Relaxed crystal structures

BaVC (P4/nmm), relaxed in r2SCAN:
{"group": "P4/nmm", "origin": 2, "cell": {"a": 3.705, "c": 9.935}, "sites": [["Ba", "2c", 0.25, 0.25, 0.2966], ["V", "2a", 0.75, 0.25, 0], ["C", "2c", 0.25, 0.25, 0.9135]]}

BaVC (P4/nmm), relaxed in r2SCAN:
{"group": "P4/nmm", "origin": 2, "cell": {"a": 4.084, "c": 28.716}, "sites": [["C", "2a", 0.75, 0.25, 0], ["V", "2c", 0.25, 0.25, 0.0018], ["V", "4f", 0.75, 0.25, 0.0683], ["C", "2c", 0.25, 0.25, 0.0729], ["C", "2c", 0.25, 0.25, 0.9163], ["Ba", "2c", 0.25, 0.25, 0.1701], ["Ba", "2c", 0.25, 0.25, 0.6959], ["Ba", "2c", 0.25, 0.25, 0.4346]]}

BaVC (P42/mmc), relaxed in r2SCAN:
{"group": "P4_2/mmc", "cell": {"a": 4.084, "c": 8.625}, "sites": [["Ba", "2f", 0.5, 0.5, 0.25], ["V", "2a", 0, 0, 0], ["C", "2c", 0, 0.5, 0]]}

BaVC (P4/nmm), relaxed in r2SCAN:
{"group": "P4/nmm", "origin": 2, "cell": {"a": 4.143, "c": 123.444}, "sites": [["V", "2a", 0.75, 0.25, 0], ["C", "2c", 0.25, 0.25, 0], ["C", "4f", 0.75, 0.25, 0.0168], ["V", "2c", 0.25, 0.25, 0.0169], ["V", "2c", 0.25, 0.25, 0.9831], ["V", "4f", 0.75, 0.25, 0.0335], ["C", "2c", 0.25, 0.25, 0.0336], ["C", "2c", 0.25, 0.25, 0.9664], ["C", "4f", 0.75, 0.25, 0.0504], ["V", "2c", 0.25, 0.25, 0.0502], ["V", "2c", 0.25, 0.25, 0.9498], ["V", "4f", 0.75, 0.25, 0.0672], ["C", "2c", 0.25, 0.25, 0.0671], ["C", "2c", 0.25, 0.25, 0.9329], ["C", "4f", 0.75, 0.25, 0.0842], ["V", "2c", 0.25, 0.25, 0.0836], ["V", "2c", 0.25, 0.25, 0.9166], ["V", "4f", 0.75, 0.25, 0.0996], ["C", "2c", 0.25, 0.25, 0.1013], ["C", "2c", 0.25, 0.25, 0.8977], ["Ba", "2c", 0.25, 0.25, 0.1238], ["Ba", "2c", 0.25, 0.25, 0.8454], ["Ba", "2c", 0.25, 0.25, 0.1848], ["Ba", "2c", 0.25, 0.25, 0.7849], ["Ba", "2c", 0.25, 0.25, 0.2453], ["Ba", "2c", 0.25, 0.25, 0.7245], ["Ba", "2c", 0.25, 0.25, 0.3058], ["Ba", "2c", 0.25, 0.25, 0.6641], ["Ba", "2c", 0.25, 0.25, 0.3661], ["Ba", "2c", 0.25, 0.25, 0.6039], ["Ba", "2c", 0.25, 0.25, 0.4261], ["Ba", "2c", 0.25, 0.25, 0.5442], ["Ba", "2c", 0.25, 0.25, 0.4853]]}

BaVC (P4/nmm), relaxed in r2SCAN:
{"group": "P4/nmm", "origin": 2, "cell": {"a": 4.129, "c": 121.976}, "sites": [["V", "2a", 0.75, 0.25, 0], ["C", "2c", 0.25, 0.25, -0.0002], ["C", "4f", 0.75, 0.25, 0.0171], ["V", "2c", 0.25, 0.25, 0.0175], ["V", "2c", 0.25, 0.25, 0.9838], ["V", "4f", 0.75, 0.25, 0.0337], ["C", "2c", 0.25, 0.25, 0.0338], ["C", "4f", 0.75, 0.25, 0.0507], ["V", "2c", 0.25, 0.25, 0.0495], ["V", "2c", 0.25, 0.25, 0.9485], ["V", "4f", 0.75, 0.25, 0.0674], ["C", "2c", 0.25, 0.25, 0.9327], ["C", "4f", 0.75, 0.25, 0.0845], ["V", "2c", 0.25, 0.25, 0.085], ["V", "2c", 0.25, 0.25, 0.9171], ["V", "4f", 0.75, 0.25, 0.1004], ["C", "2c", 0.25, 0.25, 0.1018], ["C", "2c", 0.25, 0.25, 0.8933], ["C", "2c", 0.25, 0.25, 0.8819], ["C", "2c", 0.25, 0.25, 0.8712], ["Ba", "2c", 0.25, 0.25, 0.1248], ["Ba", "2c", 0.25, 0.25, 0.8484], ["Ba", "2c", 0.25, 0.25, 0.182], ["Ba", "2c", 0.25, 0.25, 0.788], ["Ba", "2c", 0.25, 0.25, 0.2422], ["Ba", "2c", 0.25, 0.25, 0.7273], ["Ba", "2c", 0.25, 0.25, 0.3032], ["Ba", "2c", 0.25, 0.25, 0.6663], ["Ba", "2c", 0.25, 0.25, 0.3642], ["Ba", "2c", 0.25, 0.25, 0.6053], ["Ba", "2c", 0.25, 0.25, 0.425], ["Ba", "2c", 0.25, 0.25, 0.5448], ["Ba", "2c", 0.25, 0.25, 0.4851]]}

V4C3 (I4/mmm), relaxed in r2SCAN:
{"group": "I4/mmm", "cell": {"a": 4.103, "c": 8.279}, "sites": [["V", "4c", 0, 0.5, 0], ["V", "4e", 0, 0, 0.2675], ["C", "2b", 0, 0, 0.5], ["C", "4d", 0, 0.5, 0.25]]}

BaVC (P4/nmm), relaxed in r2SCAN:
{"group": "P4/nmm", "origin": 2, "cell": {"a": 4.095, "c": 28.363}, "sites": [["Ba", "2c", 0.25, 0.25, 0.1688], ["Ba", "2c", 0.25, 0.25, 0.4342], ["Ba", "2c", 0.25, 0.25, 0.6971], ["V", "2a", 0.75, 0.25, 0], ["V", "2c", 0.25, 0.25, 0.0667], ["V", "2c", 0.25, 0.25, 0.9293], ["C", "2c", 0.25, 0.25, 0.9984], ["C", "4f", 0.75, 0.25, 0.0786]]}

BaVC (Pmm2), relaxed in r2SCAN:
{"group": "Pmm2", "cell": {"a": 5.815, "b": 5.829, "c": 57.324}, "sites": [["V", "4i", 0.249, 0.2508, 0.0012], ["C", "1a", 0, 0, 0.9967], ["C", "1d", 0.5, 0.5, 0.9969], ["C", "1c", 0.5, 0, 0.9988], ["C", "1b", 0, 0.5, 0.9971], ["C", "4i", 0.2509, 0.2489, 0.0347], ["V", "1a", 0, 0, 0.0367], ["V", "1b", 0, 0.5, 0.035], ["V", "1c", 0.5, 0, 0.0344], ["V", "1d", 0.5, 0.5, 0.0366], ["V", "4i", 0.2416, 0.2609, 0.0712], ["C", "1a", 0, 0, 0.0713], ["C", "1b", 0, 0.5, 0.0713], ["C", "1d", 0.5, 0.5, 0.0715], ["C", "4i", 0.2496, 0.2467, 0.1075], ["V", "1a", 0, 0, 0.1049], ["V", "1b", 0, 0.5, 0.1086], ["V", "1c", 0.5, 0, 0.1097], ["V", "1d", 0.5, 0.5, 0.1066], ["V", "4i", 0.2595, 0.2608, 0.1431], ["C", "1b", 0, 0.5, 0.1436], ["C", "1c", 0.5, 0, 0.1436], ["C", "1d", 0.5, 0.5, 0.1438], ["C", "4i", 0.2497, 0.2496, 0.1817], ["V", "1a", 0, 0, 0.1851], ["V", "1b", 0, 0.5, 0.1765], ["V", "1c", 0.5, 0, 0.1764], ["V", "1d", 0.5, 0.5, 0.1785], ["C", "1a", 0, 0, 0.2203], ["C", "1a", 0, 0, 0.2426], ["Ba", "1b", 0, 0.5, 0.2288], ["Ba", "1c", 0.5, 0, 0.2286], ["Ba", "1a", 0, 0, 0.2912], ["Ba", "1d", 0.5, 0.5, 0.2969], ["Ba", "1b", 0, 0.5, 0.36], ["Ba", "1c", 0.5, 0, 0.36], ["Ba", "1a", 0, 0, 0.4252], ["Ba", "1d", 0.5, 0.5, 0.4251], ["Ba", "1b", 0, 0.5, 0.4904], ["Ba", "1c", 0.5, 0, 0.4904], ["Ba", "1a", 0, 0, 0.5557], ["Ba", "1d", 0.5, 0.5, 0.5557], ["Ba", "1b", 0, 0.5, 0.621], ["Ba", "1c", 0.5, 0, 0.621], ["Ba", "1a", 0, 0, 0.6863], ["Ba", "1d", 0.5, 0.5, 0.6863], ["Ba", "1b", 0, 0.5, 0.7516], ["Ba", "1c", 0.5, 0, 0.7516], ["Ba", "1a", 0, 0, 0.8169], ["Ba", "1d", 0.5, 0.5, 0.8169], ["Ba", "1b", 0, 0.5, 0.882], ["Ba", "1c", 0.5, 0, 0.882], ["Ba", "1a", 0, 0, 0.9475], ["Ba", "1d", 0.5, 0.5, 0.9478]]}

BaVC (Cm), relaxed in r2SCAN:
{"group": "Cm", "cell": {"a": 8.232, "b": 8.23, "c": 57.177, "beta": 94}, "sites": [["C", "2a", 0.6295, 0, 0.0181], ["C", "4b", 0.3782, 0.252, 0.0183], ["V", "2a", 0.3876, 0, 0.0192], ["V", "2a", 0.872, 0, 0.0201], ["V", "4b", 0.1282, 0.2598, 0.018], ["V", "2a", 0.1472, 0, 0.0558], ["V", "2a", 0.6449, 0, 0.0551], ["V", "4b", 0.3945, 0.2489, 0.053], ["C", "2a", 0.3953, 0, 0.0552], ["C", "2a", 0.8962, 0, 0.0549], ["C", "4b", 0.1459, 0.2489, 0.0552], ["C", "2a", 0.1631, 0, 0.091], ["C", "2a", 0.6633, 0, 0.0916], ["C", "4b", 0.4156, 0.2503, 0.0961], ["V", "2a", 0.4131, 0, 0.0891], ["V", "2a", 0.9117, 0, 0.0889], ["V", "4b", 0.1619, 0.251, 0.089], ["C", "2a", 0.3573, 0, 0.9826], ["C", "4b", 0.6088, 0.252, 0.9826], ["V", "2a", 0.5993, 0, 0.9815], ["V", "2a", 0.1147, 0, 0.9805], ["V", "4b", 0.8587, 0.259, 0.9828], ["V", "2a", 0.8393, 0, 0.945], ["V", "2a", 0.3424, 0, 0.9457], ["V", "4b", 0.5924, 0.2487, 0.9475], ["C", "2a", 0.5915, 0, 0.9455], ["C", "2a", 0.091, 0, 0.9458], ["C", "4b", 0.8414, 0.2484, 0.9463], ["C", "2a", 0.8232, 0, 0.9089], ["C", "2a", 0.3228, 0, 0.9079], ["C", "4b", 0.5719, 0.2502, 0.9061], ["V", "2a", 0.5728, 0, 0.9111], ["V", "2a", 0.0754, 0, 0.9114], ["V", "4b", 0.8258, 0.2505, 0.913], ["C", "2a", 0.3454, 0, 0.4576], ["C", "2a", 0.3562, 0, 0.4799], ["Ba", "2a", 0.1906, 0, 0.1403], ["Ba", "2a", 0.6919, 0, 0.1405], ["Ba", "4b", 0.474, 0.25, 0.2073], ["Ba", "2a", 0.2556, 0, 0.2725], ["Ba", "2a", 0.7558, 0, 0.2727], ["Ba", "4b", 0.5373, 0.25, 0.3379], ["Ba", "2a", 0.3215, 0, 0.4082], ["Ba", "2a", 0.8176, 0, 0.4002], ["Ba", "4b", 0.6008, 0.25, 0.4687], ["Ba", "2a", 0.3804, 0, 0.5299], ["Ba", "2a", 0.8831, 0, 0.5355], ["Ba", "4b", 0.6637, 0.25, 0.5988], ["Ba", "2a", 0.4454, 0, 0.6643], ["Ba", "2a", 0.9453, 0, 0.6641], ["Ba", "4b", 0.7271, 0.25, 0.7296], ["Ba", "2a", 0.5085, 0, 0.7948], ["Ba", "2a", 1.0083, 0, 0.7948], ["Ba", "4b", 0.791, 0.2511, 0.8617]]}

BaVC (P4mm), relaxed in r2SCAN:
{"group": "P4mm", "cell": {"a": 4.127, "c": 56.675}, "sites": [["V", "2c", 0.5, 0, 0.0012], ["C", "1a", 0, 0, 0.9977], ["C", "1b", 0.5, 0.5, 0.995], ["C", "2c", 0.5, 0, 0.0349], ["V", "1a", 0, 0, 0.0359], ["V", "1b", 0.5, 0.5, 0.0365], ["V", "2c", 0.5, 0, 0.0716], ["C", "1a", 0, 0, 0.0723], ["C", "1b", 0.5, 0.5, 0.072], ["C", "2c", 0.5, 0, 0.1084], ["V", "1a", 0, 0, 0.109], ["V", "1b", 0.5, 0.5, 0.1089], ["V", "2c", 0.5, 0, 0.1445], ["C", "1a", 0, 0, 0.1459], ["C", "1b", 0.5, 0.5, 0.1451], ["C", "2c", 0.5, 0, 0.1847], ["V", "1a", 0, 0, 0.1801], ["V", "1b", 0.5, 0.5, 0.1783], ["Ba", "1b", 0.5, 0.5, 0.2296], ["Ba", "1a", 0, 0, 0.2972], ["Ba", "1b", 0.5, 0.5, 0.3625], ["Ba", "1a", 0, 0, 0.4276], ["Ba", "1b", 0.5, 0.5, 0.4922], ["Ba", "1a", 0, 0, 0.5564], ["Ba", "1b", 0.5, 0.5, 0.6206], ["Ba", "1a", 0, 0, 0.6852], ["Ba", "1b", 0.5, 0.5, 0.7503], ["Ba", "1a", 0, 0, 0.8158], ["Ba", "1b", 0.5, 0.5, 0.8815], ["Ba", "1a", 0, 0, 0.9487]]}

BaVC (P2/c), relaxed in r2SCAN:
{"group": "P2/c", "cell": {"a": 37.605, "b": 4.151, "c": 8.204, "beta": 93.95}, "sites": [["Ba", "4g", 0.0485, 0.2498, 0.414], ["Ba", "4g", 0.145, 0.2499, 0.1463], ["Ba", "4g", 0.2415, 0.2503, 0.4749], ["Ba", "4g", 0.3424, 0.2434, 0.2165], ["V", "4g", 0.4208, 0.0085, 0.8517], ["V", "4g", 0.4206, 0.4922, 0.5983], ["V", "4g", 0.4738, 0.0025, 0.1177], ["V", "4g", 0.4737, 0.497, 0.3659], ["C", "4g", 0.4142, 0.0036, 0.0985], ["C", "4g", 0.4145, 0.4963, 0.3475], ["C", "4g", 0.4714, 0.4975, 0.6155], ["C", "4g", 0.4715, 0.003, 0.8665]]}
